Relaxed structures from a DFT study of gaseous PH2(SiH3); name: (silyl)phosphine

They can include metastable forms and fragments. An ion may have rearranged or come apart. Learned potentials proposed many of the starting structures.

The neutral form of PH2(SiH3) (5 H, 1 P and 1 Si atoms, singlet), relaxed in ωB97X-D3(BJ):
7
pbc="F F F"
P -0.177 -1.198 -0.873
H 0.046 -0.34 -1.978
H -1.569 -0.942 -0.826
Si 0.328 0.37 0.652
H 1.797 0.571 0.642
H -0.084 -0.13 1.986
H -0.339 1.67 0.396

The cation of PH2(SiH3) (5 H, 1 P and 1 Si atoms, charge +1, doublet), relaxed in ωB97X-D3(BJ):
7
pbc="F F F"
P -0.298 -0.968 -0.738
H -0.107 -0.804 -2.118
H -1.575 -1.524 -0.571
Si 0.429 0.665 0.719
H 1.844 0.792 0.344
H 0.145 0.04 2.018
H -0.438 1.798 0.346

The anion of PH2(SiH3) (5 H, 1 P and 1 Si atoms, charge -1, doublet), relaxed in ωB97X-D3(BJ):
7
pbc="F F F"
P -1.453 -0.558 -0.546
H -0.875 -1.656 -1.237
H -1.441 0.27 -1.699
Si 0.731 0.311 0.405
H 2.224 0.778 0.524
H 0.733 -0.682 1.544
H 0.082 1.536 1.009
